Relaxed structures: Pnma PtSi(011) on Pnma HfSi(001)

2 cells of PtSi(011) on 3 of HfSi(001), with [01-1] along [100]; the film is strained by +0.5% and −1.3% in the plane and +0.3% along its normal. The learned potential PET-MAD placed the film on the substrate, for up to three pairs of terminations. DFT then relaxed up to 6 Å on each side of the interface, with the rest of the substrate held and the rest of the film rigid, and the same atoms of each slab alone.

The interface (30 Hf, 32 Pt and 62 Si atoms), relaxed in r2SCAN+rVV10:
124
Lattice="0 6.8534 0 -11.2826 0 0 0 0 38.4" pbc="T T F"
Si -8.462 0.242 7.047
Si -4.702 0.242 7.047
Si -0.941 0.242 7.047
Hf -10.345 2.042 7.154
Hf -6.584 2.042 7.154
Hf -2.823 2.042 7.154
Si -8.462 3.749 8.077
Si -4.701 3.749 8.077
Si -0.941 3.749 8.077
Hf -10.344 5.686 8.293
Hf -6.583 5.686 8.293
Hf -2.822 5.686 8.293
Hf -8.463 1.23 9.633
Hf -4.702 1.23 9.633
Hf -0.941 1.23 9.633
Si -10.343 3.162 9.654
Si -6.582 3.162 9.654
Si -2.821 3.162 9.654
Si -10.343 6.571 10.846
Si -6.582 6.571 10.846
Si -2.821 6.571 10.846
Hf -8.462 4.644 10.884
Hf -4.701 4.644 10.884
Hf -0.94 4.644 10.884
Hf -10.342 2.225 12.205
Hf -6.582 2.225 12.205
Hf -2.821 2.225 12.205
Si -8.462 0.294 12.278
Si -4.701 0.294 12.278
Si -0.94 0.294 12.278
Si -8.462 3.721 13.434
Si -4.701 3.721 13.434
Si -0.94 3.721 13.434
Hf -10.342 5.652 13.506
Hf -6.582 5.652 13.506
Hf -2.821 5.652 13.506
Hf -8.474 1.198 14.812
Hf -4.695 1.202 14.82
Hf -0.946 1.198 14.833
Si -10.345 3.141 14.893
Si -6.585 3.128 14.904
Si -2.826 3.127 14.937
Hf -0.945 4.696 16.042
Si -10.336 6.564 16.019
Si -6.579 6.582 16.017
Hf -8.459 4.639 16.128
Hf -4.715 4.623 16.125
Si -2.84 6.571 16.073
Hf -10.303 2.245 17.411
Si -8.509 0.317 17.508
Si -4.691 0.307 17.535
Si -0.909 0.303 17.55
Hf -6.609 2.226 17.455
Hf -2.829 2.192 17.549
Si -0.874 3.702 18.435
Hf -6.581 5.648 18.541
Hf -2.852 5.525 18.721
Hf -10.332 5.633 18.708
Si -4.716 3.599 18.765
Si -8.491 3.725 18.75
Si -1.828 0.852 20.127
Si -7.321 0.75 20.186
Si -6.503 4.003 20.486
Si -1.053 4.212 20.647
Pt -3.063 2.812 20.919
Pt -8.526 2.676 21.02
Pt -8.533 5.527 21.049
Pt -0.092 6.335 21.267
Pt -5.706 6.184 21.354
Pt -2.885 5.642 21.507
Pt -0.121 2.224 21.623
Pt -5.769 2.155 21.708
Si -9.464 0.719 22.076
Si -3.87 0.833 22.187
Si -10.273 4.246 22.245
Si -4.657 4.225 22.385
Si -1.941 2.495 23.236
Si -7.597 2.466 23.328
Si -6.764 5.935 23.438
Si -1.124 5.944 23.435
Pt -8.565 4.512 24.143
Pt -2.906 4.5 24.204
Pt -5.801 1.124 24.34
Pt -0.177 1.131 24.31
Pt -8.639 0.5 24.421
Pt -2.997 0.542 24.497
Pt -5.77 3.972 24.634
Pt -0.072 3.984 24.559
Si -9.592 2.545 25.369
Si -3.947 2.572 25.398
Si -10.397 6.007 25.397
Si -4.755 6.006 25.408
Si -6.77 0.881 26.445
Si -1.129 0.881 26.445
Si -7.622 4.306 26.447
Si -1.981 4.306 26.447
Pt -5.813 2.921 27.321
Pt -0.172 2.921 27.321
Pt -8.58 6.348 27.322
Pt -2.938 6.348 27.322
Pt -8.609 2.346 27.611
Pt -2.968 2.346 27.611
Pt -5.784 5.772 27.609
Pt -0.143 5.772 27.609
Si -10.396 0.949 28.478
Si -4.754 0.949 28.478
Si -9.638 4.377 28.477
Si -3.997 4.377 28.477
Si -6.809 2.626 29.604
Si -1.168 2.626 29.604
Si -7.589 6.051 29.609
Si -1.948 6.051 29.609
Pt -8.655 1.228 30.34
Pt -3.014 1.228 30.34
Pt -5.744 4.654 30.343
Pt -0.102 4.654 30.343
Pt -5.792 0.617 30.596
Pt -0.151 0.617 30.596
Pt -8.609 4.045 30.594
Pt -2.968 4.045 30.594
Si -10.457 2.668 31.404
Si -4.816 2.668 31.404
Si -9.578 6.096 31.411
Si -3.937 6.096 31.411

The strained slab of Pnma PtSi(011) alone (32 Pt and 32 Si atoms), relaxed in r2SCAN+rVV10:
64
Lattice="0 6.8534 0 -11.2826 0 0 0 0 24" pbc="T T F"
Si -7.598 0.781 6.417
Si -1.957 0.781 6.417
Si -6.789 4.207 6.417
Si -1.147 4.207 6.417
Pt -8.579 2.816 7.366
Pt -2.938 2.816 7.366
Pt -5.808 6.243 7.367
Pt -0.166 6.243 7.367
Pt -5.824 2.192 7.577
Pt -0.182 2.192 7.577
Pt -8.563 5.619 7.577
Pt -2.922 5.619 7.577
Si -9.617 0.795 8.274
Si -3.976 0.795 8.274
Si -10.411 4.221 8.274
Si -4.77 4.221 8.274
Si -7.543 2.454 9.446
Si -1.902 2.454 9.446
Si -6.843 5.88 9.446
Si -1.202 5.88 9.446
Pt -5.807 1.037 10.334
Pt -0.166 1.037 10.334
Pt -8.578 4.464 10.337
Pt -2.937 4.464 10.337
Pt -8.643 0.478 10.596
Pt -3.002 0.478 10.596
Pt -5.741 3.904 10.595
Pt -0.1 3.904 10.595
Si -9.614 2.503 11.458
Si -3.973 2.503 11.458
Si -10.413 5.93 11.458
Si -4.771 5.93 11.458
Si -6.766 0.805 12.508
Si -1.125 0.805 12.508
Si -7.618 4.23 12.51
Si -1.977 4.23 12.51
Pt -5.809 2.845 13.384
Pt -0.168 2.845 13.384
Pt -8.575 6.272 13.385
Pt -2.934 6.272 13.385
Pt -8.605 2.27 13.674
Pt -2.963 2.27 13.674
Pt -5.78 5.696 13.672
Pt -0.139 5.696 13.672
Si -10.392 0.873 14.541
Si -4.75 0.873 14.541
Si -9.634 4.301 14.54
Si -3.993 4.301 14.54
Si -6.805 2.55 15.667
Si -1.164 2.55 15.667
Si -7.585 5.975 15.672
Si -1.944 5.975 15.672
Pt -8.651 1.153 16.403
Pt -3.01 1.153 16.403
Pt -5.74 4.579 16.406
Pt -0.098 4.579 16.406
Pt -5.788 0.541 16.659
Pt -0.147 0.541 16.659
Pt -8.605 3.969 16.657
Pt -2.963 3.969 16.657
Si -10.453 2.592 17.467
Si -4.812 2.592 17.467
Si -9.574 6.02 17.474
Si -3.933 6.02 17.474
